Relaxed structures: I-43d Y2C3(100) on P-6m2 WC(10-10)

1 cell of Y2C3(100) on 8 of WC(10-10), with [001] along [1-213]; the film is strained by −0.1% and −2.5% in the plane and +1.3% along its normal. The learned potential PET-MAD placed the film on the substrate, for up to three pairs of terminations. DFT then relaxed up to 6 Å on each side of the interface, with the rest of the substrate held and the rest of the film rigid, and the same atoms of each slab alone.

The interface (76 C, 40 W and 24 Y atoms), relaxed in r2SCAN+rVV10:
140
Lattice="5.6658 5.8098 0 -5.6658 5.8098 0 0 0 38.4" pbc="T T F"
W -0.002 2.905 6.969
W 2.83 2.905 6.969
W -2.835 5.809 6.969
W -0.002 5.809 6.969
W 2.83 5.809 6.969
W 5.663 5.809 6.969
W -0.002 8.714 6.969
W 2.83 8.714 6.969
C 1.413 1.452 7.695
C -1.42 4.357 7.695
C 1.413 4.357 7.695
C 4.246 4.357 7.695
C -1.42 7.262 7.695
C 1.413 7.262 7.695
C 4.246 7.262 7.695
C 1.413 10.167 7.695
W -0.001 1.452 9.4
W -2.834 4.357 9.4
W -0.002 4.357 9.4
W 2.831 4.357 9.4
W -2.834 7.262 9.4
W -0.001 7.262 9.4
W 2.831 7.262 9.4
W -0.001 10.167 9.4
C -1.421 2.905 10.256
C 1.411 2.905 10.256
C -4.254 5.81 10.256
C -1.421 5.81 10.256
C 1.411 5.81 10.256
C 4.244 5.81 10.256
C -1.422 8.715 10.256
C 1.411 8.715 10.256
W 0 0 11.93
W -2.833 2.905 11.93
W 0 2.905 11.93
W 2.833 2.905 11.93
W -2.833 5.81 11.93
W 0 5.81 11.93
W 2.833 5.81 11.93
W 0 8.715 11.93
C -1.416 1.453 12.769
C 1.416 1.452 12.769
C -4.249 4.357 12.769
C -1.416 4.357 12.769
C 1.416 4.357 12.769
C 4.249 4.357 12.769
C -1.416 7.262 12.769
C 1.416 7.262 12.769
W -0.001 1.447 14.438
W -2.838 4.354 14.432
W 0.006 4.361 14.432
W -2.832 7.267 14.438
W 2.838 4.361 14.458
W 0.003 7.267 14.454
W 2.83 7.258 14.454
W -0.005 10.164 14.459
C -1.419 2.909 15.256
C 1.435 2.905 15.27
C -4.268 5.81 15.27
C -1.413 5.805 15.256
C 1.429 5.813 15.31
C 4.247 5.812 15.307
C -1.414 8.712 15.308
C 1.404 8.712 15.31
W 0.028 2.93 16.863
W -2.86 5.784 16.864
W 0.005 5.839 16.945
W 2.829 8.685 16.945
W 2.828 5.808 17.025
W 5.651 5.808 17.018
W -2.818 8.716 17.018
W 0.005 8.717 17.025
C -1.399 1.505 17.666
C -1.416 4.357 17.693
C 4.249 4.357 17.663
C -1.434 7.21 17.668
C 1.417 1.452 17.775
C -4.176 4.359 17.785
C 1.343 4.355 17.785
C 1.416 7.262 17.831
C -1.416 4.359 19.068
Y -0.103 2.166 19.596
Y -2.73 6.551 19.597
Y 0.698 5.816 20.111
Y 2.135 8.71 20.11
C -1.417 4.359 20.382
C 3.029 6.252 20.749
C -0.193 8.272 20.751
C 3.921 7.079 21.242
C -1.089 7.448 21.238
C 1.411 1.457 21.357
Y 2.883 3.48 21.45
Y -0.05 11.048 21.451
Y -0.556 2.919 22.649
C 1.181 4.688 22.56
C 1.655 9.839 22.561
C 1.419 1.455 22.726
Y -2.274 5.798 22.655
C -3.095 3.205 23.028
C 0.268 5.516 23.031
C 4.249 4.359 23.354
Y 2.824 6.366 23.483
Y 0.008 8.159 23.486
Y 2.31 2.893 24.7
C 4.252 4.359 24.733
Y -5.142 5.83 24.707
C -1.133 1.691 25.12
C -0.31 2.732 25.102
C -2.541 5.99 25.11
C -1.706 7.021 25.092
Y -2.813 3.504 25.539
Y -0.011 5.216 25.541
C 1.404 7.28 25.489
Y 3.413 5.8 26.737
Y -0.585 8.726 26.735
C 1.424 7.267 26.831
C 2.525 3.139 27.156
C -5.34 5.608 27.163
C 1.666 4.145 27.405
C 1.153 10.387 27.414
Y -0.011 2.306 27.564
C -1.423 4.358 27.562
Y -2.823 6.409 27.56
Y 0.572 5.788 28.795
Y 2.259 8.745 28.791
C -1.402 4.347 28.908
C 4.001 6.995 29.058
C -1.176 7.527 29.052
C 3.337 5.919 29.392
C -0.508 8.597 29.399
Y 2.774 3.563 29.628
Y 0.057 10.962 29.639
C 1.411 1.46 29.682
Y -0.607 2.874 30.831
Y -2.221 5.85 30.839
C -4.251 7.256 30.983
C -3.937 4.051 31.07
C 1.107 4.67 31.069
C -2.877 3.466 31.417
C 0.051 5.257 31.424

The strained slab of I-43d Y2C3(100) alone (36 C and 24 Y atoms), relaxed in r2SCAN+rVV10:
60
Lattice="5.6658 5.8098 0 -5.6658 5.8098 0 0 0 25.6" pbc="T T F"
Y -0.002 1.937 6.807
Y -2.688 6.557 6.917
C -0.974 3.922 7.281
C -1.676 4.789 7.993
Y 0.576 5.813 8.143
Y 2.43 8.72 8.126
C 2.935 6.205 8.219
C -1.097 7.787 8.165
C 0.111 8.301 8.229
C 4.086 6.878 8.377
C -4.147 7.187 8.662
Y 2.768 3.483 8.942
Y 0.063 11.016 8.953
Y -0.557 2.896 10.043
C 1.418 1.496 10.054
Y -2.324 5.849 10.111
C 1.163 4.678 10.373
C -2.951 3.234 10.475
C 0.067 5.453 10.475
C 1.662 9.885 10.523
C -1.43 10.132 10.779
Y 2.875 6.348 10.892
Y 0.008 8.16 10.905
Y 2.279 2.906 12.104
Y -5.126 5.8 12.118
C 4.237 4.356 12.154
C -1.137 1.69 12.541
C -0.313 2.73 12.524
C -2.544 5.988 12.531
C -1.709 7.019 12.513
C 1.401 7.279 12.91
Y -2.816 3.502 12.96
Y -0.014 5.214 12.962
Y 3.41 5.799 14.158
Y -0.589 8.725 14.156
C 1.421 7.266 14.252
C 2.522 3.138 14.577
C -5.343 5.607 14.584
C 1.663 4.143 14.826
C 1.149 10.385 14.835
Y -0.014 2.304 14.986
C -1.427 4.357 14.983
Y -2.826 6.408 14.981
Y 0.568 5.787 16.216
Y 2.256 8.743 16.212
C -1.405 4.346 16.329
C 3.997 6.993 16.479
C -1.18 7.525 16.473
C 3.333 5.918 16.813
C -0.511 8.595 16.82
Y 2.771 3.561 17.049
C 1.408 1.458 17.103
Y 0.054 10.96 17.06
Y -0.611 2.872 18.252
Y -2.225 5.848 18.26
C -4.255 7.255 18.404
C -3.94 4.05 18.491
C 1.104 4.669 18.49
C -2.881 3.464 18.838
C 0.047 5.255 18.845

The interface (76 C, 40 W and 24 Y atoms), relaxed in r2SCAN+rVV10:
140
Lattice="5.6658 5.8098 0 -5.6658 5.8098 0 0 0 38.4" pbc="T T F"
W -0.002 2.905 6.883
W 2.83 2.905 6.883
W -2.835 5.809 6.883
W -0.002 5.809 6.883
W 2.83 5.809 6.883
W 5.663 5.809 6.883
W -0.002 8.714 6.883
W 2.83 8.714 6.883
C 1.413 1.452 7.609
C -1.42 4.357 7.609
C 1.413 4.357 7.609
C 4.246 4.357 7.609
C -1.42 7.262 7.609
C 1.413 7.262 7.609
C 4.246 7.262 7.609
C 1.413 10.167 7.609
W -0.001 1.452 9.314
W -2.834 4.357 9.314
W -0.002 4.357 9.314
W 2.831 4.357 9.314
W -2.834 7.262 9.314
W -0.001 7.262 9.314
W 2.831 7.262 9.314
W -0.001 10.167 9.314
C -1.421 2.905 10.17
C 1.411 2.905 10.17
C -4.254 5.81 10.17
C -1.421 5.81 10.17
C 1.411 5.81 10.17
C 4.244 5.81 10.17
C -1.422 8.715 10.17
C 1.411 8.715 10.17
W 0 0 11.844
W -2.833 2.905 11.844
W 0 2.905 11.844
W 2.833 2.905 11.844
W -2.833 5.81 11.844
W 0 5.81 11.844
W 2.833 5.81 11.844
W 0 8.715 11.844
C -1.416 1.453 12.682
C 1.416 1.452 12.682
C -4.249 4.357 12.682
C -1.416 4.357 12.682
C 1.416 4.357 12.682
C 4.249 4.357 12.682
C -1.416 7.262 12.682
C 1.416 7.262 12.682
W -2.832 7.262 14.345
W -0.004 1.453 14.364
W -2.836 4.356 14.37
W -0.007 4.353 14.351
W 2.838 4.361 14.352
W 0.001 7.263 14.357
W 2.834 7.265 14.366
W 0.005 10.172 14.371
C -1.431 2.905 15.221
C 1.409 2.903 15.162
C -4.255 5.816 15.201
C -1.426 5.812 15.187
C 1.41 5.797 15.173
C 4.26 5.817 15.226
C -1.392 8.722 15.195
C 1.417 8.703 15.228
W -0.024 5.786 16.812
W -2.827 8.7 16.769
W 0.017 0.033 16.912
W -2.813 2.908 16.929
W 0 2.886 16.869
W -2.849 5.803 16.908
W 2.826 5.84 16.861
W 0.025 8.706 16.962
C -4.254 4.378 17.516
C 1.446 1.491 17.562
C 1.439 7.174 17.598
C -1.407 1.479 17.749
C 1.429 4.335 17.665
C -1.365 4.362 17.683
C -1.477 7.278 17.669
C 4.163 4.424 17.775
C 1.307 4.412 19.04
C -0.146 8.936 19.215
C -1.091 9.888 19.179
Y -0.004 6.676 19.573
Y -2.976 8.116 19.58
Y -0.892 3.083 20.03
Y 3.352 5.954 20.035
C 1.232 4.481 20.353
C -0.087 0.742 20.813
C 2.525 8.351 20.836
C 0.947 1.378 21.229
C 1.649 7.522 21.343
C -1.643 7.289 21.434
Y -3.081 5.258 21.519
Y -0.214 9.271 21.487
C -1.342 4.064 22.59
Y 2.1 2.958 22.731
C 3.835 4.723 22.711
Y 0.395 5.855 22.676
C -1.667 7.196 22.795
C -0.411 3.289 23.093
C 2.905 5.551 23.124
C 1.3 10.258 23.44
Y -0.181 0.623 23.55
Y 2.668 8.214 23.565
Y -2.468 5.85 24.748
Y -0.754 8.817 24.745
C 1.232 10.223 24.815
C 1.506 1.753 25.19
C 2.329 2.793 25.172
C 0.098 6.051 25.179
C 0.933 7.082 25.162
Y -0.174 3.565 25.609
Y 2.629 5.277 25.61
C 4.043 7.342 25.558
Y -5.29 5.874 26.804
Y 2.041 8.757 26.797
C 4.092 7.359 26.904
C -2.669 5.803 27.217
C -0.457 9.042 27.221
C -1.935 4.678 27.331
C -1.358 10.024 27.427
Y -0.166 6.479 27.637
Y -3.008 8.183 27.606
C 1.15 4.37 27.722
Y -0.833 3.011 28.736
Y 3.177 5.803 28.858
C 1.034 4.57 29.071
C 1.553 7.643 29.187
C 0.907 1.312 29.255
C -5.358 5.97 29.441
C 2.227 8.746 29.498
Y -2.971 5.304 29.584
C -1.675 7.417 29.724
Y -0.215 9.431 29.676
Y 2.092 2.902 30.81
Y 0.507 6.05 30.852
C -1.68 7.136 31.014
C 3.745 4.694 31.143
C 2.684 5.255 31.533

The strained slab of I-43d Y2C3(100) alone (36 C and 24 Y atoms), relaxed in r2SCAN+rVV10:
60
Lattice="5.6658 5.8098 0 -5.6658 5.8098 0 0 0 25.92" pbc="T T F"
C -0.73 8.793 6.652
C -1.246 9.909 6.957
C 1.048 4.329 7.089
Y -0.076 6.5 7.301
Y -3.096 8.277 7.29
C 1.252 4.444 8.39
Y 3.317 5.819 8.416
Y -0.795 3.035 8.536
C 2.549 8.294 8.622
C -0.046 0.633 8.68
C 1.47 7.557 8.864
C 1.042 1.314 8.964
C -1.598 7.326 9.155
Y -0.196 9.275 9.27
Y -3.018 5.313 9.357
Y 2.101 2.978 10.495
Y 0.396 5.872 10.477
C -1.629 7.272 10.514
C -1.379 4.149 10.751
C 3.858 4.689 10.776
C -0.361 3.28 10.914
C 2.899 5.607 10.887
C 1.243 10.209 11.223
Y -0.153 0.632 11.314
Y 2.657 8.2 11.282
Y -2.445 5.85 12.522
Y -0.731 8.817 12.518
C 1.255 10.223 12.589
C 2.352 2.793 12.946
C 0.957 7.082 12.935
C 1.529 1.753 12.963
C 0.122 6.051 12.953
C 4.066 7.342 13.332
Y -0.15 3.565 13.383
Y 2.652 5.277 13.384
Y -5.267 5.874 14.578
Y 2.064 8.757 14.571
C 4.115 7.359 14.678
C -2.645 5.803 14.99
C -0.433 9.042 14.994
C -1.912 4.678 15.105
C -1.334 10.024 15.2
Y -0.143 6.479 15.41
Y -2.985 8.183 15.38
C 1.173 4.37 15.495
Y -0.81 3.011 16.51
Y 3.2 5.803 16.632
C 1.057 4.57 16.845
C 0.93 1.312 17.028
C 1.576 7.643 16.96
C -5.334 5.97 17.215
C 2.25 8.746 17.272
Y -2.948 5.304 17.358
Y -0.192 9.431 17.45
C -1.652 7.417 17.498
Y 2.116 2.902 18.583
Y 0.53 6.05 18.626
C -1.657 7.136 18.788
C 3.768 4.694 18.916
C 2.707 5.255 19.306

The interface (76 C, 40 W and 24 Y atoms), relaxed in r2SCAN+rVV10:
140
Lattice="5.6658 5.8098 0 -5.6658 5.8098 0 0 0 38.4" pbc="T T F"
W -0.002 2.905 7.096
W 2.83 2.905 7.096
W -2.835 5.809 7.096
W -0.002 5.809 7.096
W 2.83 5.809 7.096
W 5.663 5.809 7.096
W -0.002 8.714 7.096
W 2.83 8.714 7.096
C 1.413 1.452 7.822
C -1.42 4.357 7.822
C 1.413 4.357 7.822
C 4.246 4.357 7.822
C -1.42 7.262 7.822
C 1.413 7.262 7.822
C 4.246 7.262 7.822
C 1.413 10.167 7.822
W -0.001 1.452 9.527
W -2.834 4.357 9.527
W -0.002 4.357 9.527
W 2.831 4.357 9.527
W -2.834 7.262 9.527
W -0.001 7.262 9.527
W 2.831 7.262 9.527
W -0.001 10.167 9.527
C -1.421 2.905 10.383
C 1.411 2.905 10.383
C -4.254 5.81 10.383
C -1.421 5.81 10.383
C 1.411 5.81 10.383
C 4.244 5.81 10.383
C -1.422 8.715 10.383
C 1.411 8.715 10.383
W 0 0 12.057
W -2.833 2.905 12.057
W 0 2.905 12.057
W 2.833 2.905 12.057
W -2.833 5.81 12.057
W 0 5.81 12.057
W 2.833 5.81 12.057
W 0 8.715 12.057
C -1.416 1.453 12.895
C 1.416 1.452 12.895
C -4.249 4.357 12.895
C -1.416 4.357 12.895
C 1.416 4.357 12.895
C 4.249 4.357 12.895
C -1.416 7.262 12.895
C 1.416 7.262 12.895
W -0.002 1.454 14.577
W -2.837 4.354 14.582
W -0.007 4.353 14.567
W 2.839 4.362 14.567
W -2.833 7.264 14.563
W 0 7.26 14.563
W 2.834 7.261 14.577
W 0.004 10.171 14.582
C -1.431 2.904 15.445
C 1.419 2.916 15.371
C -4.25 5.827 15.416
C -1.434 5.808 15.414
C 1.414 5.799 15.371
C 4.265 5.811 15.445
C -1.398 8.717 15.413
C 1.417 8.697 15.416
W -0.004 5.82 17.009
W -2.829 8.706 17.008
W 0.006 0.025 17.123
W -0.008 2.894 17.084
W 2.841 5.821 17.083
W 2.826 8.691 17.124
W -2.86 5.818 17.154
W 0.027 8.707 17.151
C -4.248 4.358 17.694
C 1.41 1.536 17.768
C 1.424 7.179 17.768
C -1.416 7.263 17.835
C 1.417 4.358 17.873
C -1.416 1.452 17.996
C -1.359 4.315 18.016
C 4.192 4.399 18.013
C 1.42 4.355 19.252
C -1.845 4.705 19.39
C -0.155 8.776 19.449
C -0.99 9.814 19.384
C -2.692 5.732 19.455
Y 0.044 6.546 19.859
Y -2.878 7.968 19.853
Y -0.651 2.866 20.247
Y 3.493 5.85 20.236
C 1.421 4.356 20.568
C 0.05 0.567 21.181
C 2.782 8.144 21.181
C 1.057 1.246 21.612
C 1.776 7.47 21.614
Y -2.798 5.224 21.74
Y -0.041 9.31 21.729
C -1.411 7.258 21.821
Y 2.276 2.891 23.014
C -1.16 4.036 23.015
C 3.98 4.691 22.988
Y 0.55 5.834 23.032
C -1.409 7.282 23.174
C -0.201 3.24 23.411
C 3.043 5.474 23.444
C 1.403 10.172 23.764
Y -0.013 0.559 23.877
Y 2.827 8.158 23.886
Y -2.281 5.788 25.073
Y -0.567 8.755 25.07
C 1.419 10.161 25.14
C 2.517 2.731 25.497
C 0.286 5.989 25.505
C 1.121 7.02 25.487
C -3.972 7.501 25.515
Y -0.022 3.482 25.848
C -1.427 1.468 25.868
Y 2.84 5.244 25.93
Y -5.089 5.83 27.11
Y 2.271 8.7 27.09
C 4.242 7.253 27.229
C -2.567 5.666 27.522
C -1.725 4.6 27.581
C -0.329 8.82 27.553
C -1.111 9.919 27.6
Y -0.058 6.395 27.839
Y -2.814 8.138 27.986
C 1.44 4.559 28.434
Y -0.506 3.04 29.027
Y 3.546 5.838 29.139
C 1.846 4.015 29.633
C 0.833 1.034 29.765
Y -2.842 5.138 29.846
C -5.27 5.593 29.849
C 2.518 8.543 29.786
C 1.807 7.431 29.885
Y 0.002 9.114 29.927
C -1.533 7.21 30.031
Y 0.575 5.761 30.978
Y 2.127 2.464 31.241
C -1.414 7.066 31.345

The strained slab of I-43d Y2C3(100) alone (36 C and 24 Y atoms), relaxed in r2SCAN+rVV10:
60
Lattice="5.6658 5.8098 0 -5.6658 5.8098 0 0 0 25.6" pbc="T T F"
C -2.378 5.823 6.737
C -0.48 8.742 6.736
C 1.411 4.386 7.136
C -1.824 4.737 7.071
C -1.03 9.831 7.07
Y 0.038 6.406 7.287
Y -2.893 8.159 7.283
C 1.418 4.365 8.443
Y -0.676 3.021 8.486
Y 3.488 5.738 8.482
C 0.101 0.61 8.733
C 2.706 8.146 8.735
C 1.187 1.282 9.022
C 1.62 7.474 9.018
C -1.427 7.285 9.27
Y -2.836 5.317 9.355
Y -0.018 9.258 9.352
Y 2.244 2.934 10.549
Y 0.561 5.835 10.565
C -1.413 7.305 10.613
C -1.218 4.118 10.776
C 4.025 4.647 10.79
C -0.222 3.23 10.94
C 3.03 5.524 10.961
C -4.264 4.377 11.297
Y -0.008 0.584 11.366
Y 2.815 8.167 11.365
Y -2.289 5.802 12.596
Y -0.576 8.769 12.593
C -4.255 4.365 12.663
C 2.508 2.745 13.02
C 0.277 6.003 13.027
C 1.112 7.034 13.01
C -3.981 7.515 13.037
C -1.435 1.483 13.39
Y -0.031 3.497 13.37
Y 2.831 5.258 13.453
Y -5.097 5.844 14.633
Y 2.262 8.715 14.612
C 4.233 7.268 14.752
C -2.576 5.681 15.044
C -1.734 4.615 15.103
C -0.338 8.834 15.076
C -1.12 9.933 15.123
Y -0.067 6.409 15.362
Y -2.822 8.152 15.509
C 1.431 4.574 15.956
Y -0.515 3.054 16.549
Y 3.537 5.852 16.661
C 1.837 4.029 17.155
C 0.825 1.048 17.288
C 2.509 8.557 17.309
Y -2.85 5.152 17.369
C -5.279 5.607 17.372
C 1.798 7.445 17.408
Y -0.006 9.129 17.449
C -1.541 7.224 17.553
Y 0.567 5.775 18.501
Y 2.119 2.478 18.763
C -1.423 7.08 18.868
